Relaxed crystal structures

Li3VO4 (P-43n), relaxed in r2SCAN+U:
{"group": "P-43n", "cell": {"a": 5.466}, "sites": [["Li", "6d", 0.25, 0, 0.5], ["V", "2a", 0, 0, 0], ["O", "8e", 0.1813, 0.1813, 0.1813]]}

Li3VO4 (Cmcm), relaxed in r2SCAN+U:
{"group": "Cmcm", "cell": {"a": 7.488, "b": 7.37, "c": 6.308}, "sites": [["Li", "8e", 0.1767, 0, 0], ["Li", "4c", 0, 0.6859, 0.25], ["V", "4c", 0, 0.3278, 0.25], ["O", "8f", 0, 0.1968, 0.0252], ["O", "8g", 0.1783, 0.4732, 0.25]]}

LiV2O4 (P21), relaxed in r2SCAN+U:
{"group": "P2_1", "cell": {"a": 2.992, "b": 9.814, "c": 4.978, "beta": 89.99}, "sites": [["Li", "2a", 0.3589, 0.25, 0.3381], ["V", "2a", -0.0281, -0.0157, 0.2113], ["V", "2a", 0.4438, 0.0293, 0.7227], ["O", "2a", -0.038, 0.1156, 0.5291], ["O", "2a", 0.4688, 0.9017, 0.4082], ["O", "2a", 0.4696, 0.1017, 0.0757], ["O", "2a", 0.9378, 0.9046, 0.8861]]}

LiMgVO4 (Cmcm), relaxed in r2SCAN+U:
{"group": "Cmcm", "cell": {"a": 5.626, "b": 8.572, "c": 6.214}, "sites": [["Li", "4c", 0, 0.6625, 0.25], ["Mg", "4a", 0, 0, 0], ["V", "4c", 0, 0.3544, 0.25], ["O", "8f", 0, 0.2409, 0.0295], ["O", "8g", 0.2446, 0.4802, 0.25]]}
